Relaxed structures from a DFT study of the gas-phase oxidative addition RhCl3 + SiH4 → RhH(SiH3)Cl3

They can include metastable forms and fragments. Learned potentials proposed many of the starting structures.

A free molecule (3 Cl, 4 H, 1 Rh and 1 Si atoms, triplet), relaxed in ωB97X-D3(BJ):
9
pbc="F F F"
Rh -0.759 0.87 0.588
Cl 0.876 2.195 1.312
Cl -1.162 1.555 -1.543
Cl -2.429 -0.524 1.06
H 0.128 -0.265 1.192
Si 0.66 -0.758 -0.488
H -0.306 -1.474 -1.337
H 1.372 -1.709 0.401
H 1.62 0.11 -1.186

An intermediate (3 Cl, 4 H, 1 Rh and 1 Si atoms, singlet), relaxed in ωB97X-D3(BJ):
9
pbc="F F F"
Rh 0.001 0.048 0.943
Cl 0.885 1.439 2.432
Cl -0.552 -1.35 2.577
Cl 1.892 -0.955 0.334
Si -0.439 0.157 -1.33
H -1.677 0.766 -1.856
H 0.461 -0.358 -2.369
H -0.855 -0.981 -0.309
H 0.283 1.236 -0.422

The reactants' complex (3 Cl, 4 H, 1 Rh and 1 Si atoms, singlet), relaxed in ωB97X-D3(BJ):
9
pbc="F F F"
Rh -0.55 -1.292 -0.268
Cl 1.584 -1.317 -0.781
Cl -1.106 -3.052 -1.482
Cl -1.627 0.185 -1.482
Si 0.38 1.138 0.715
H 0.83 1.491 -0.633
H -0.674 2.047 1.218
H 1.499 1.018 1.676
H -0.336 -0.219 1.036
